Relaxed crystal structures

Pd3Te2 (Cmcm), relaxed in rev-vdW-DF2:
{"group": "Cmcm", "cell": {"a": 3.909, "b": 12.664, "c": 8.004}, "sites": [["Pd", "4c", 0, 0.4682, 0.25], ["Pd", "8f", 0, 0.336, 0.5665], ["Te", "4a", 0, 0, 0], ["Te", "4c", 0, 0.2586, 0.25]]}

Pd5Te7 (C2/m), relaxed in r2SCAN+rVV10:
{"group": "C2/m", "cell": {"a": 13.4, "b": 3.986, "c": 11.474, "beta": 111.02}, "sites": [["Pd", "2a", 0, 0, 0], ["Pd", "4i", 0.1105, 0, 0.4249], ["Pd", "4i", 0.3147, 0, 0.158], ["Te", "2d", 0, 0.5, 0.5], ["Te", "4i", 0.047, 0, 0.7943], ["Te", "4i", 0.284, 0, 0.6384], ["Te", "4i", 0.3335, 0, 0.918]]}

Pd2Te3 (R-3m), relaxed in r2SCAN+rVV10:
{"group": "R-3m", "cell": {"a": 4.036, "c": 50.158}, "sites": [["Pd", "6c", 0, 0, 0.0516], ["Pd", "6c", 0, 0, 0.153], ["Te", "6c", 0, 0, 0.2542], ["Te", "6c", 0, 0, 0.3578], ["Te", "6c", 0, 0, 0.4622]]}

Pd3Te8 (R-3), relaxed in r2SCAN+rVV10:
{"group": "R-3", "cell": {"a": 9.449, "c": 10.738}, "sites": [["Pd", "9d", 0.5, 0, 0.5], ["Te", "6c", 0, 0, 0.1312], ["Te", "18f", -0.0012, 0.2416, 0.6009]]}
